Relaxed structures from a DFT study of interstitial O near the interface of amorphous Al2O3 on amorphous InGaZnO4

They can include metastable forms and reference structures, such as a clean host or a free molecule. Learned potentials proposed many of the starting structures, and made any amorphous part.

A periodic cell (Al52Ga20In20O159Zn20, charge -2), relaxed in r2SCAN:
271
Lattice="11 0 0 0 11 0 0 0 25.6374" pbc="T T T"
O 7.629 9.467 0.244
O 0.348 9.902 0.236
Ga 8.364 3.719 0.268
In 2.633 3.921 0.457
Zn 6.915 0.224 0.626
Zn 3.691 0.506 0.704
O 5.777 7.156 0.658
O 9.023 5.307 1.044
Ga 5.743 5.264 1.076
In 3.644 7.498 1.083
O 1.453 7.694 1.133
In 9.472 9.091 1.08
O 5.902 3.217 1.165
In 0.005 6.124 1.163
O 3.885 5.368 1.3
O 3.125 2.198 1.614
O 9.123 2.645 1.582
Zn 0.023 2.858 1.619
O 3.398 9.74 1.562
O 0.461 0.945 1.726
Zn 1.531 9.629 1.842
O 5.635 0.313 2.14
O 0.943 4.438 2.178
O 9.692 7.501 2.528
Ga 5.826 2.079 2.556
O 8.876 10.517 2.583
O 6.433 5.537 2.871
Zn 8.474 5.766 2.891
Ga 10.451 0.301 3.112
O 4.389 7.691 3.096
Ga 2.886 2.001 3.407
In 4.391 9.888 3.431
Zn 8.862 2.829 3.486
O 0.464 9.697 3.49
O 1.119 6.689 3.687
O 7.193 1.95 3.778
O 4.634 2.656 3.879
Zn 5.02 4.687 3.995
Ga 1.341 4.829 3.958
Ga 10.795 7.941 3.957
O 2.953 0.312 4.073
O 9.286 4.533 4.222
Zn 2.947 7.088 4.264
In 6.12 7.355 4.292
O 6.196 9.441 4.344
O 10.087 1.487 4.441
O 1.672 2.946 4.365
In 7.63 10.942 4.377
O 3.209 5.148 4.54
Zn 1.676 10.153 5.007
O 7.977 6.936 5.054
O 3.041 8.809 5.11
Ga 5.665 2.37 5.537
O 6.172 4.163 5.533
Zn 0.063 2.779 5.634
O 10.704 8.077 5.748
O 0.774 4.817 5.828
O 8.907 10.164 5.828
In 8.269 4.999 5.949
O 6.617 0.911 6.036
O 5.08 6.779 6.066
In 2.719 3.956 6.308
O 4.06 2.256 6.54
Zn 0.298 6.458 6.694
In 8.741 8.226 6.696
O 0.958 10.673 6.74
In 3.936 8.256 6.923
In 9.911 0.418 7.139
Zn 2.699 0.855 7.087
O 9.666 2.545 7.109
O 1.411 2.482 7.173
O 4.146 10.362 7.314
Zn 5.594 5.33 7.357
O 9.439 6.243 7.373
O 1.787 7.551 7.572
O 6.955 8.773 7.733
O 7.419 4.472 7.78
Ga 0.87 9.152 7.83
In 6.336 10.821 7.761
O 3.897 4.467 7.95
O 10.14 8.941 8.449
O 8.306 0.388 8.52
In 7.981 2.596 8.542
Ga 4.262 2.705 8.544
O 5.958 1.959 8.611
In 0.179 3.086 8.788
Zn 8.508 5.574 9.029
O 4.144 8.278 9.012
O 3.213 1.149 9.068
O 5.839 6.024 9.235
Ga 3.811 10.167 9.223
O 10.828 1.01 9.278
O 1.907 9.709 9.33
O 9.401 3.882 9.644
Zn 2.2 7.519 9.562
In 6.259 8.078 9.579
O 5.582 10.462 9.811
Zn 1.542 0.5 10.006
O 1.519 3.994 10.049
Ga 9.93 8.01 10.099
O 8.282 7.14 10.161
O 4.349 3.41 10.383
Ga 4.612 5.269 10.356
O 0.413 7.001 10.436
In 9.267 0.292 10.523
Zn 5.926 1.367 10.508
O 7.849 1.852 10.656
O 3.109 6.365 10.759
Ga 2.682 3.084 11.212
O 9.729 9.432 11.31
O 1.955 1.448 11.595
O 5.871 8.346 11.635
In 9.017 3.219 11.721
In 1.077 5.438 11.745
O 3.365 9.343 11.808
Ga 4.185 7.5 11.95
O 5.294 5.871 12.023
Zn 7.283 6.61 12.057
O 5.113 1.161 12.187
O 10.881 3.692 12.35
Zn 5.133 10.18 12.259
O 9.98 1.058 12.46
O 8.05 4.879 12.457
O 2.661 4.234 12.629
Ga 0.781 1.237 12.976
Ga 9.722 9.002 13.146
O 8.188 7.947 13.258
Ga 2.207 9.07 13.265
O 3.088 7.294 13.415
Ga 5.811 2.172 13.504
O 7.684 2.335 13.532
Zn 4.218 4.973 13.472
O 0.418 8.288 13.508
O 0.299 5.675 13.766
O 1.428 10.733 13.816
O 5.795 3.932 13.965
O 6.13 10.151 13.986
Al 7.631 4.247 14.061
Al 10.935 3.992 14.162
O 0.685 2.346 14.409
Ga 6.861 8.502 14.426
In 9.078 1.188 14.625
O 9.487 10.111 14.597
Al 0.398 7.05 14.817
O 9.279 3.755 14.857
O 5.448 7.486 14.957
O 3.018 9.223 15.041
O 5.06 1.589 15.128
O 7.391 5.705 15.086
Al 3.565 7.495 15.239
O 3.995 5.666 15.363
Al 5.854 0.083 15.455
Al 1.831 10.416 15.565
O 1.852 6.775 15.727
O 3.009 3.398 15.774
Al 5.727 5.899 15.902
O 9.995 7.439 15.852
O 7.465 0.504 16.004
O 0.599 4.171 16.027
Al 2.376 5.065 16.044
Al 1.463 2.507 16.051
O 7.821 8.472 16.093
Al 9.719 9.279 16.202
O 2.19 0.938 16.29
Al 4.588 2.853 16.341
Al 8.406 6.621 16.28
O 10.023 1.696 16.502
O 0.481 9.669 16.455
Al 9.66 3.512 16.703
O 5.471 9.916 16.708
O 5.672 4.208 16.772
O 8.967 5.138 17.204
O 3.969 7.602 17.228
O 7.966 2.839 17.314
Al 7.174 9.716 17.323
O 6.823 6.329 17.396
O 8.87 10.227 17.543
Al 8.361 1.104 17.568
Al 7.234 4.396 17.637
O 4.39 1.881 17.803
O 2.51 5.172 17.815
Al 4.295 9.217 17.8
O 2.834 10.127 17.763
O 1.549 2.56 18.013
Al 2.69 0.99 18.117
Al 1.104 9.555 18.165
Al 2.82 6.819 18.312
O 10.38 3.52 18.486
O 6.66 0.315 18.56
Al 1.174 4.297 18.645
O 1.499 7.88 18.58
O 6.842 8.645 18.716
Al 10.97 1.843 18.837
O 0.97 0.247 18.867
O 10.511 9.104 18.921
O 0.17 5.731 18.965
O 9.389 1.086 19.077
Al 7.256 6.928 19.056
Al 9.472 5.064 19.191
O 9.002 6.886 19.249
Al 5.281 1.461 19.326
Al 10.813 7.429 19.342
O 7.549 4.731 19.365
Al 9.509 10.378 19.587
O 4.628 9.306 19.653
O 3.492 0.891 19.817
O 3.575 6.694 19.917
Al 6.454 9.971 19.918
O 1.989 4.221 20.327
O 6.067 6.46 20.316
O 6.06 2.804 20.362
O 0.6 1.933 20.538
O 8.087 10.128 20.556
Al 6.269 4.656 20.721
Al 4.905 7.765 20.75
Al 0.995 0.178 20.764
O 5.695 0.388 20.847
O 2.117 9.752 20.852
Al 3.799 10.481 20.879
O 9.824 4.72 20.95
Al 3.044 5.465 21.038
O 0.169 7.435 21.084
O 10.434 10.473 21.148
Al 1.454 3.022 21.516
O 6.248 8.814 21.534
O 4.487 4.585 21.608
Al 6.677 1.707 21.732
Al 0.134 5.746 21.833
Al 1.729 8.147 21.794
O 3.662 8.197 22.013
O 8.332 2.339 22.218
O 1.924 6.239 22.155
Al 7.713 9.601 22.168
O 7.257 4.859 22.283
Al 8.922 4.158 22.37
O 2.817 2.436 22.517
O 1.108 0.428 22.587
O 0.547 3.978 22.645
O 3.964 10.906 22.699
Al 4.255 3.384 22.887
Al 10.675 10.232 22.888
O 7.12 0.107 23.032
O 9.148 9.041 23.042
O 5.718 2.422 23.079
O 9.882 5.895 23.144
Al 2.587 0.826 23.323
O 0.842 8.838 23.294
O 5.106 6.433 23.612
Al 4.215 7.894 23.637
Al 6.654 5.742 23.699
Al 5.447 10.804 23.676
Al 8.714 1.64 23.827
Al 9.363 7.425 23.79
O 10.057 0.513 24.194
O 9.371 3.498 24.179
O 7.655 7.141 24.206
Al 0.142 3.931 24.323
O 5.429 9.115 24.261
O 4.151 3.498 24.656
O 2.899 8.019 24.769
O 2.257 0.525 24.99
Al 5.789 2.65 24.986
Al 1.115 8.378 25.024
O 5.242 0.822 25.124
O 6.756 4.575 25.072
O 7.553 1.933 25.165
O 1.052 5.134 25.217
Al 6.627 8.199 25.205
O 0.658 2.567 25.328
O 10.331 7.653 25.26
Al 0.531 0.732 25.486

A periodic cell (Al52Ga20In20O159Zn20), relaxed in r2SCAN:
271
Lattice="11 0 0 0 11 0 0 0 25.6374" pbc="T T T"
O 7.625 9.492 0.243
Ga 8.324 3.752 0.327
O 0.329 9.937 0.255
In 2.605 3.954 0.489
O 5.746 7.176 0.644
Zn 6.968 0.259 0.688
Zn 3.622 0.539 0.707
Ga 5.728 5.296 1.091
O 9.007 5.329 1.085
In 3.623 7.515 1.088
O 1.44 7.73 1.14
In 9.462 9.112 1.089
O 5.917 3.239 1.187
In 10.99 6.156 1.176
O 3.873 5.389 1.32
O 3.131 2.216 1.628
O 9.095 2.661 1.628
O 3.392 9.792 1.578
Zn 10.993 2.903 1.654
O 0.434 0.986 1.769
Zn 1.519 9.651 1.858
O 0.955 4.471 2.169
O 5.795 0.294 2.295
O 9.68 7.534 2.538
O 8.839 10.583 2.539
Ga 5.831 2.105 2.578
O 6.428 5.555 2.877
Zn 8.477 5.799 2.946
Ga 10.416 0.313 3.138
O 4.362 7.7 3.093
Ga 2.879 2.019 3.42
Zn 8.864 2.84 3.538
O 0.436 9.718 3.494
In 4.348 9.886 3.464
O 1.096 6.709 3.684
O 7.176 2.031 3.845
O 4.626 2.675 3.886
Zn 5.018 4.691 3.991
Ga 1.355 4.861 3.957
Ga 10.777 7.965 3.973
O 2.941 0.34 4.106
O 9.341 4.535 4.25
O 1.656 2.984 4.342
Zn 2.918 7.111 4.257
In 6.087 7.331 4.313
In 7.484 10.922 4.259
O 6.101 9.404 4.441
O 10.099 1.448 4.543
O 3.219 5.176 4.547
O 7.973 6.912 5.027
Zn 1.648 10.182 5.013
O 3.005 8.828 5.109
Ga 5.718 2.387 5.519
O 6.179 4.195 5.539
Zn 0.095 2.893 5.622
O 8.828 10.096 5.653
O 0.823 4.86 5.85
O 10.703 8.097 5.766
O 6.631 0.9 6.029
In 8.273 4.986 5.958
O 5.085 6.79 6.115
In 2.768 3.995 6.323
O 4.107 2.283 6.542
Zn 0.299 6.481 6.715
In 8.726 8.228 6.67
O 0.885 10.711 6.718
In 9.823 0.512 6.761
In 3.906 8.271 6.915
Zn 2.724 0.871 7.07
O 1.459 2.499 7.143
O 9.685 2.627 7.058
O 4.157 10.365 7.335
Zn 5.608 5.34 7.382
O 9.428 6.24 7.372
O 1.78 7.587 7.577
O 7.412 4.447 7.793
O 6.997 8.785 7.786
Ga 0.821 9.188 7.809
In 6.348 10.82 7.762
O 3.928 4.47 7.998
O 8.394 0.413 8.372
O 10.114 8.892 8.448
In 8.021 2.575 8.517
Ga 4.316 2.691 8.514
O 6.001 1.921 8.631
In 0.214 3.086 8.736
Zn 8.51 5.541 9.013
O 4.16 8.256 9.01
O 3.256 1.163 9.058
Ga 3.814 10.146 9.244
O 10.877 1.092 9.333
O 5.877 5.998 9.302
O 1.898 9.725 9.287
O 9.441 3.866 9.63
Zn 2.247 7.538 9.555
In 6.269 8.051 9.589
Zn 1.575 0.532 9.94
O 5.592 10.443 9.861
O 1.595 3.939 10.022
Ga 9.944 7.933 10.05
O 8.303 7.053 10.218
In 9.316 0.229 10.373
O 4.445 3.364 10.398
Ga 4.645 5.228 10.39
O 0.46 6.981 10.419
Zn 5.94 1.432 10.55
O 7.901 1.772 10.648
O 3.139 6.347 10.801
Ga 2.767 3.025 11.177
O 9.71 9.391 11.228
O 2.116 1.368 11.583
In 1.137 5.365 11.634
O 3.353 9.324 11.612
In 9.12 3.121 11.653
O 5.876 8.283 11.672
Zn 7.355 6.42 12.027
Ga 4.215 7.437 11.989
O 5.304 5.802 12.114
Zn 5.196 10.133 12.053
O 5.213 1.067 12.251
O 10.96 3.628 12.312
O 10.071 1.005 12.403
O 8.01 4.644 12.476
O 2.704 4.165 12.612
Ga 0.861 1.237 12.867
Ga 9.696 8.989 13.027
Ga 2.132 9.108 12.979
O 8.211 7.861 13.205
O 0.419 8.302 13.404
Zn 4.316 4.693 13.48
O 3.12 7.565 13.48
O 0.387 5.654 13.648
Ga 5.94 1.812 13.724
O 7.773 2.092 13.823
O 1.536 10.694 13.77
O 6.003 10.043 14.01
O 5.814 3.628 14.057
Al 0.011 3.984 14.101
Al 7.636 4.03 14.098
Ga 6.836 8.423 14.283
O 0.662 2.258 14.364
O 9.518 10.1 14.5
In 9.469 1.236 14.677
Al 0.474 7.02 14.684
O 9.364 3.716 14.843
O 7.357 5.566 15.047
O 5.471 7.463 15.02
O 3.384 9.506 15.19
O 5.029 1.287 15.292
O 3.998 5.634 15.296
Al 3.611 7.51 15.267
Al 4.881 10.511 15.282
Al 1.88 10.432 15.519
O 1.894 6.827 15.671
O 10.03 7.346 15.697
O 2.99 3.34 15.785
O 0.644 4.224 15.929
Al 5.715 5.815 15.88
Al 2.393 5.04 16.019
O 7.859 8.371 15.97
Al 9.813 9.139 15.978
Al 1.358 2.464 16.096
Al 8.412 6.541 16.159
O 2.192 0.922 16.306
O 0.535 9.605 16.341
O 7.979 0.171 16.443
Al 4.551 2.737 16.365
O 10.485 1.865 16.565
Al 9.768 3.573 16.682
O 5.655 4.13 16.78
O 5.468 9.868 16.81
O 8.004 2.828 17.201
O 8.967 5.138 17.159
O 3.894 7.608 17.245
Al 7.155 9.521 17.156
O 8.907 10.222 17.23
O 6.813 6.31 17.356
Al 7.235 4.399 17.598
O 2.456 5.198 17.795
O 2.798 10.135 17.83
O 4.308 1.888 17.905
Al 4.234 9.197 17.886
Al 7.958 1.278 17.961
O 1.558 2.583 18.044
Al 1.035 9.581 18.107
Al 2.646 1.002 18.162
Al 2.721 6.838 18.329
O 10.351 3.548 18.492
O 1.386 7.924 18.564
O 6.558 0.481 18.681
Al 10.925 1.833 18.696
Al 1.169 4.302 18.692
O 6.952 8.709 18.699
O 10.294 9.143 18.743
O 0.884 0.232 18.832
O 9.332 1.019 19.014
O 0.149 5.747 18.984
Al 7.233 6.94 19.018
Al 9.453 5.055 19.22
O 8.962 6.86 19.248
O 7.538 4.652 19.336
Al 10.729 7.454 19.32
Al 5.117 1.501 19.476
O 4.646 9.29 19.661
Al 9.528 10.399 19.74
O 3.36 0.876 19.92
O 3.505 6.727 19.926
Al 6.428 9.991 19.942
O 6.03 6.441 20.238
O 6.017 2.786 20.439
O 1.96 4.233 20.351
O 0.538 1.952 20.468
O 8.048 10.252 20.616
Al 1.035 0.229 20.746
Al 6.245 4.646 20.727
Al 4.895 7.744 20.766
O 5.584 0.355 20.905
O 2.087 9.75 20.852
O 9.79 4.734 20.961
Al 3.777 10.438 20.974
Al 3.005 5.483 21.058
O 0.109 7.494 21.056
O 10.497 10.442 21.16
Al 1.382 3.015 21.514
O 6.285 8.772 21.484
O 4.458 4.608 21.61
Al 6.639 1.672 21.827
Al 0.089 5.789 21.826
Al 1.681 8.184 21.793
O 3.668 8.274 22.007
O 1.875 6.298 22.142
Al 7.662 9.624 22.215
O 8.303 2.353 22.26
O 7.228 4.886 22.28
Al 8.897 4.198 22.398
O 2.778 2.491 22.524
O 1.089 0.508 22.56
O 0.5 4.001 22.647
O 3.91 10.929 22.781
Al 4.223 3.423 22.917
Al 10.68 10.282 22.924
O 7.021 0.115 23.039
O 5.67 2.432 23.129
O 9.841 5.941 23.129
O 9.13 9.094 23.051
Al 2.548 0.894 23.345
O 0.829 8.886 23.303
O 5.078 6.459 23.552
Al 4.194 7.925 23.642
Al 6.626 5.773 23.704
Al 9.336 7.467 23.797
Al 5.39 10.837 23.763
Al 8.754 1.742 23.884
O 10.058 0.562 24.209
O 9.354 3.551 24.206
O 7.627 7.178 24.201
Al 0.133 3.97 24.34
O 5.415 9.13 24.266
O 4.12 3.521 24.686
O 2.879 8.044 24.77
O 2.204 0.569 25
Al 5.764 2.673 25.024
Al 1.098 8.409 25.036
O 6.73 4.61 25.083
O 5.233 0.842 25.222
O 7.548 1.962 25.188
O 1.04 5.181 25.215
Al 6.614 8.23 25.223
O 10.318 7.683 25.259
O 0.624 2.609 25.361
Al 0.499 0.773 25.535

A periodic cell (Al52Ga20In20O159Zn20, charge -2), relaxed in r2SCAN:
271
Lattice="11 0 0 0 11 0 0 0 25.6374" pbc="T T T"
Ga 8.365 3.712 0.222
O 7.612 9.472 0.261
O 0.323 9.916 0.261
In 2.606 3.923 0.455
Zn 6.868 0.223 0.596
O 5.735 7.159 0.611
Zn 3.665 0.496 0.653
O 9 5.307 1.033
Ga 5.725 5.271 1.07
In 10.98 6.127 1.138
In 3.616 7.494 1.076
O 1.431 7.698 1.13
In 9.45 9.089 1.1
O 5.885 3.225 1.165
O 3.865 5.368 1.299
O 3.384 9.74 1.54
O 3.114 2.188 1.585
O 9.084 2.653 1.584
Zn 10.983 2.871 1.618
O 0.438 0.961 1.739
Zn 1.52 9.63 1.849
O 5.616 0.311 2.121
O 0.922 4.447 2.168
Ga 5.812 2.074 2.544
O 9.682 7.49 2.541
O 8.87 10.508 2.608
O 6.42 5.546 2.868
Zn 8.466 5.738 2.88
Ga 10.444 0.297 3.125
O 4.383 7.688 3.088
Ga 2.875 1.985 3.376
In 4.393 9.882 3.401
Zn 8.828 2.809 3.487
O 0.459 9.691 3.501
O 1.125 6.694 3.698
O 7.158 1.93 3.798
O 4.619 2.647 3.868
Ga 1.35 4.833 3.939
O 2.95 0.298 4.045
Zn 5.025 4.667 3.996
Ga 10.79 7.934 3.967
O 9.258 4.513 4.226
O 1.671 2.941 4.338
Zn 2.949 7.089 4.268
In 6.105 7.339 4.309
O 6.185 9.423 4.332
In 7.618 10.916 4.388
O 10.066 1.471 4.466
O 3.214 5.144 4.533
Zn 1.69 10.149 5.001
O 7.956 6.922 5.094
O 3.055 8.807 5.121
Ga 5.67 2.332 5.518
O 6.165 4.132 5.541
Zn 0.046 2.805 5.607
O 0.775 4.798 5.808
O 10.703 8.055 5.764
O 8.909 10.13 5.821
In 8.251 4.975 5.961
O 6.601 0.866 6.053
O 5.087 6.764 6.103
In 2.724 3.913 6.272
O 4.058 2.21 6.525
Zn 0.301 6.427 6.69
In 8.738 8.204 6.716
O 0.951 10.645 6.727
In 3.924 8.243 6.938
In 9.907 0.442 7.071
Zn 2.692 0.815 7.108
O 1.399 2.455 7.139
O 9.643 2.566 7.087
Zn 5.576 5.3 7.389
O 9.449 6.204 7.383
O 4.144 10.331 7.386
O 1.788 7.521 7.575
O 7.407 4.46 7.803
O 6.962 8.761 7.785
Ga 0.843 9.117 7.808
In 6.305 10.809 7.809
O 3.876 4.428 7.932
O 8.306 0.378 8.481
In 7.974 2.576 8.549
Ga 4.252 2.676 8.517
O 10.123 8.89 8.46
O 5.949 1.931 8.62
In 0.183 3.064 8.757
Zn 8.556 5.516 9.039
O 4.146 8.223 9.031
O 3.195 1.15 9.074
O 10.824 0.983 9.195
O 5.817 5.95 9.304
O 1.873 9.681 9.308
Ga 3.781 10.103 9.309
Zn 2.225 7.484 9.563
In 6.26 7.992 9.583
O 9.419 3.824 9.662
O 5.549 10.46 9.894
Zn 1.513 0.488 9.963
O 1.552 3.925 10.033
Ga 9.935 7.96 10.105
O 8.295 7.061 10.196
In 9.273 0.242 10.445
O 4.383 3.354 10.386
O 0.433 6.96 10.416
Ga 4.622 5.209 10.456
Zn 5.887 1.461 10.553
O 7.837 1.804 10.659
O 3.117 6.342 10.826
Ga 2.712 3.001 11.198
O 9.728 9.4 11.291
O 1.993 1.368 11.582
O 5.868 8.266 11.638
O 3.347 9.359 11.625
In 1.103 5.372 11.68
In 9.057 3.086 11.755
Ga 4.209 7.443 12.004
O 5.281 5.801 12.141
Zn 7.348 6.492 12.078
Zn 5.191 10.155 12.058
O 10.049 1.032 12.302
O 5.161 1.123 12.251
O 10.896 3.694 12.333
O 8.007 4.717 12.482
O 2.703 4.176 12.597
Ga 0.777 1.236 12.94
Ga 2.153 9.145 13.04
Ga 9.717 9.044 13.141
O 8.196 7.955 13.2
O 0.433 8.32 13.438
Zn 4.283 4.711 13.531
O 3.109 7.568 13.476
Ga 5.93 1.875 13.707
O 7.784 2.162 13.7
O 0.395 5.683 13.709
O 1.496 10.716 13.81
O 5.953 10.082 13.947
O 5.828 3.685 14.075
Al 10.995 4.001 14.132
Al 7.64 4.113 14.111
Ga 6.831 8.496 14.324
O 0.757 2.357 14.354
O 9.595 10.134 14.641
Al 0.464 7.064 14.748
O 9.345 3.741 14.867
In 9.14 1.191 14.982
O 5.456 7.476 14.953
O 7.372 5.635 15.058
O 3.363 9.528 15.144
O 4.956 1.359 15.224
O 4 5.663 15.31
Al 3.623 7.544 15.268
Al 4.861 10.582 15.252
Al 1.862 10.441 15.565
O 1.914 6.864 15.695
O 2.998 3.386 15.777
O 10.032 7.418 15.761
Al 5.723 5.875 15.891
O 7.806 8.43 15.938
O 0.638 4.266 15.974
Al 2.39 5.075 16.037
Al 1.381 2.486 16.091
Al 8.409 6.633 16.186
Al 9.826 9.206 16.22
O 7.68 0.415 16.289
O 2.223 0.936 16.319
Al 4.561 2.787 16.357
O 0.598 9.605 16.473
O 10.515 1.91 16.566
Al 9.797 3.641 16.706
O 5.493 9.94 16.725
O 5.677 4.178 16.782
Al 7.247 9.742 17.091
O 8.056 2.905 17.218
O 8.992 5.211 17.167
O 4.027 7.605 17.241
O 6.828 6.351 17.363
Al 7.267 4.455 17.601
O 8.936 9.771 17.672
Al 7.945 1.268 17.828
O 2.517 5.195 17.812
O 4.325 1.945 17.897
Al 4.446 9.187 17.913
O 2.958 10.129 17.866
O 1.584 2.62 18.03
Al 2.689 1.014 18.164
Al 1.243 9.547 18.229
Al 2.898 6.808 18.34
O 10.371 3.582 18.499
Al 10.925 1.846 18.639
O 1.567 7.84 18.576
O 6.652 8.755 18.594
O 6.547 0.519 18.682
Al 1.189 4.314 18.686
O 0.998 0.293 18.802
O 9.335 1.015 18.908
O 0.167 5.752 18.992
Al 7.249 7.09 18.977
O 10.725 9.153 19.079
Al 9.458 5.115 19.219
O 8.992 6.967 19.213
O 7.58 4.702 19.339
Al 10.861 7.446 19.358
Al 5.155 1.54 19.453
Al 9.477 10.295 19.465
O 4.621 9.35 19.769
O 3.47 0.879 19.924
Al 6.406 10.061 19.924
O 3.629 6.702 19.961
O 6.129 6.54 20.275
O 0.521 1.981 20.438
O 5.999 2.916 20.358
O 1.989 4.247 20.355
O 8.066 10.019 20.461
Al 0.886 0.231 20.702
Al 6.298 4.746 20.694
Al 4.94 7.788 20.83
O 1.979 9.747 20.812
Al 3.647 10.393 20.944
O 5.782 0.479 20.964
O 9.793 4.759 20.972
Al 3.041 5.485 21.075
O 0.142 7.427 21.111
O 10.314 10.583 21.136
Al 1.397 3.004 21.484
O 4.491 4.634 21.636
O 6.24 8.858 21.611
Al 6.659 1.872 21.692
Al 1.675 8.163 21.808
Al 0.124 5.749 21.853
O 3.619 8.319 22.007
Al 7.755 9.611 22.13
O 8.309 2.362 22.221
O 1.924 6.277 22.178
O 7.249 4.892 22.277
Al 8.919 4.181 22.413
O 1.083 0.487 22.518
O 2.789 2.47 22.5
O 0.522 3.98 22.635
O 3.925 10.923 22.7
Al 4.228 3.409 22.883
Al 10.657 10.267 22.851
O 9.165 9.033 23.011
O 7.242 0.093 23.128
O 5.698 2.443 23.08
O 9.888 5.921 23.161
Al 2.55 0.863 23.301
O 0.833 8.895 23.298
O 5.109 6.538 23.502
Al 4.189 7.981 23.633
Al 5.466 10.851 23.611
Al 6.624 5.778 23.686
Al 8.556 1.439 23.761
Al 9.347 7.439 23.793
O 10.031 0.498 24.177
O 9.345 3.575 24.184
O 7.641 7.161 24.211
Al 0.112 3.933 24.318
O 5.408 9.179 24.271
O 4.125 3.519 24.649
O 2.872 8.04 24.764
O 2.206 0.531 24.961
Al 5.768 2.68 24.987
Al 1.091 8.41 25.027
O 5.223 0.845 25.087
O 6.704 4.594 25.053
O 7.53 1.945 25.152
O 1.041 5.133 25.206
Al 6.601 8.228 25.189
O 0.618 2.571 25.332
O 10.315 7.676 25.262
Al 0.488 0.741 25.488
